Relaxed surfaces of CoNi3Si4 (Pm)

Miller indices refer to the conventional cell with roughly a = 5.1 Å, b = 3.3 Å, c = 5.7 Å, beta = 90.2°. A slab's termination, or an adsorbate's site, needn't be the most stable one. Unless it was free, the lattice is the bulk crystal's, which may come from another functional.

A (011) slab with H added as an adsorbate (Co3HNi9Si12), relaxed in r2SCAN with the first 14 atoms held:
25
Lattice="5.1213 0 0 -0.0167 6.5261 0 0 0 21.5417" pbc="T T F"
Si 4.196 3.138 5.96
Si 3.409 6.35 5.957
Ni 2.524 1.786 6.622
Co 5.067 5.048 6.638
Ni 5.023 1.188 6.828
Ni 2.565 4.446 6.868
Si 0.908 3.113 7.566
Si 1.528 6.37 7.581
Si 3.461 1.309 8.601
Si 4.177 4.603 8.583
Co 5.119 0 9.355
Ni 2.488 3.262 9.356
Ni 5.046 2.691 9.685
Ni 2.55 5.948 9.688
Si 1.543 1.347 10.4
Si 0.889 4.639 10.374
Si 4.174 6.079 11.428
Si 3.489 2.803 11.508
Ni 2.466 4.748 12.129
Co 0.081 1.48 12.164
Ni 2.575 0.856 12.309
Ni -0.005 4.132 12.359
Si 0.872 6.112 13.025
Si 1.629 2.805 13.203
H 2.101 2.774 14.618

A (011) slab with H added as an adsorbate (Co3HNi9Si12), relaxed in r2SCAN with the first 14 atoms held:
25
Lattice="5.1213 0 0 -0.0167 6.5261 0 0 0 21.5417" pbc="T T F"
Si 1.617 2.849 5.975
Si 0.837 6.157 5.956
Ni 2.565 0.907 6.629
Ni 5.074 4.189 6.62
Co 0.052 1.527 6.846
Ni 2.459 4.789 6.852
Si 3.5 2.843 7.567
Si 4.146 6.138 7.6
Si 1.557 1.348 8.583
Si 0.859 4.654 8.608
Ni 5.046 2.691 9.357
Ni 2.55 5.948 9.353
Co 5.119 0 9.687
Ni 2.488 3.262 9.686
Si 3.487 1.319 10.385
Si 4.142 4.608 10.392
Si 0.876 3.163 11.459
Si 1.537 6.437 11.493
Ni 2.551 4.497 12.102
Ni 4.986 1.233 12.206
Ni 2.523 1.854 12.313
Co 5.039 5.101 12.322
Si 4.169 3.207 13.043
Si 3.401 6.378 13.196
H 2.922 6.44 14.608

A (011) slab with NH2 added as an adsorbate (Co3H2NNi9Si12), relaxed in r2SCAN with the first 14 atoms held:
27
Lattice="5.1213 0 0 -0.0167 6.5261 0 0 0 21.5417" pbc="T T F"
Si 4.196 3.138 5.96
Si 3.409 6.35 5.957
Ni 2.524 1.786 6.622
Co 5.067 5.048 6.638
Ni 5.023 1.188 6.828
Ni 2.565 4.446 6.868
Si 0.908 3.113 7.566
Si 1.528 6.37 7.581
Si 3.461 1.309 8.601
Si 4.177 4.603 8.583
Co 5.119 0 9.355
Ni 2.488 3.262 9.356
Ni 5.046 2.691 9.685
Ni 2.55 5.948 9.688
Si 1.54 1.345 10.404
Si 0.89 4.642 10.368
Si 4.163 6.084 11.43
Si 3.491 2.797 11.495
Ni 2.463 4.731 12.142
Co 0.084 1.485 12.173
Ni 2.573 0.86 12.314
Ni 5.105 4.134 12.347
Si 0.868 6.11 13.007
Si 1.608 2.811 13.203
N 2.058 2.752 14.859
H 2.792 3.345 15.216
H 1.981 1.893 15.381

A (011) slab with NH2 added as an adsorbate (Co3H2NNi9Si12), relaxed in r2SCAN with the first 14 atoms held:
27
Lattice="5.1213 0 0 -0.0167 6.5261 0 0 0 21.5417" pbc="T T F"
Si 1.617 2.849 5.975
Si 0.837 6.157 5.956
Ni 2.565 0.907 6.629
Ni 5.074 4.189 6.62
Co 0.052 1.527 6.846
Ni 2.459 4.789 6.852
Si 3.5 2.843 7.567
Si 4.146 6.138 7.6
Si 1.557 1.348 8.583
Si 0.859 4.654 8.608
Ni 5.046 2.691 9.357
Ni 2.55 5.948 9.353
Co 5.119 0 9.687
Ni 2.488 3.262 9.686
Si 3.488 1.321 10.388
Si 4.141 4.605 10.389
Si 0.89 3.154 11.463
Si 1.535 6.436 11.481
Ni 2.557 4.508 12.117
Ni 4.984 1.225 12.216
Ni 2.528 1.843 12.32
Co 5.046 5.096 12.313
Si 4.179 3.202 13.027
Si 3.421 6.365 13.205
N 2.933 6.448 14.851
H 2.141 5.91 15.168
H 3.04 0.786 15.363
